Relaxed surfaces of YLaN2 (P4/mmm)

Miller indices refer to the conventional cell with roughly a = 3.6 Å, c = 5.1 Å. A slab's termination, or an adsorbate's site, needn't be the most stable one. Unless it was free, the lattice is the bulk crystal's, which may come from another functional.

A (110) slab (6 La, 12 N and 6 Y atoms), relaxed in r2SCAN with the first 8 atoms held:
24
Lattice="5.116 0 0 0 5.1216 0 0 0 28.444" pbc="T T F"
N 0 0 12.942
La 2.558 0 12.942
Y 0 2.561 12.942
N 2.558 2.561 12.942
Y 0 0 15.502
N 2.558 0 15.502
N 0 2.561 15.502
La 2.558 2.561 15.502
La 2.558 0 7.732
N 2.558 2.561 7.915
Y 0 2.561 8.041
N 0 0 8.066
N 2.558 0 10.279
Y 0 0 10.351
N 0 2.561 10.352
La 2.558 2.561 10.378
N 0 0 18.092
La 2.558 0 18.066
Y 0 2.561 18.093
N 2.558 2.561 18.165
Y 0 0 20.403
N 0 2.561 20.378
N 2.558 0 20.529
La 2.558 2.561 20.712

A (001) slab (3 La, 6 N and 3 Y atoms), relaxed in r2SCAN with the first 4 atoms held:
12
Lattice="3.6215 0 0 0 3.6215 0 0 0 28.4301" pbc="T T F"
Y 0 0 12.936
N 1.811 1.811 12.936
N 0 0 15.494
La 1.811 1.811 15.494
Y 0 0 7.895
N 1.811 1.811 7.9
N 0 0 10.294
La 1.811 1.811 10.347
Y 0 0 18.058
N 1.811 1.811 18.118
N 0 0 20.331
La 1.811 1.811 20.553
